Relaxed crystal structures

CrOF (Pca21), relaxed in r2SCAN+rVV10:
{"group": "Pca2_1", "cell": {"a": 5.484, "b": 4.487, "c": 4.984}, "sites": [["Cr", "4a", 0.8951, 0.7819, 0.25], ["O", "4a", 0.1344, 0.0156, 0.4204], ["F", "4a", 0.1327, 0.4841, 0.0822]]}
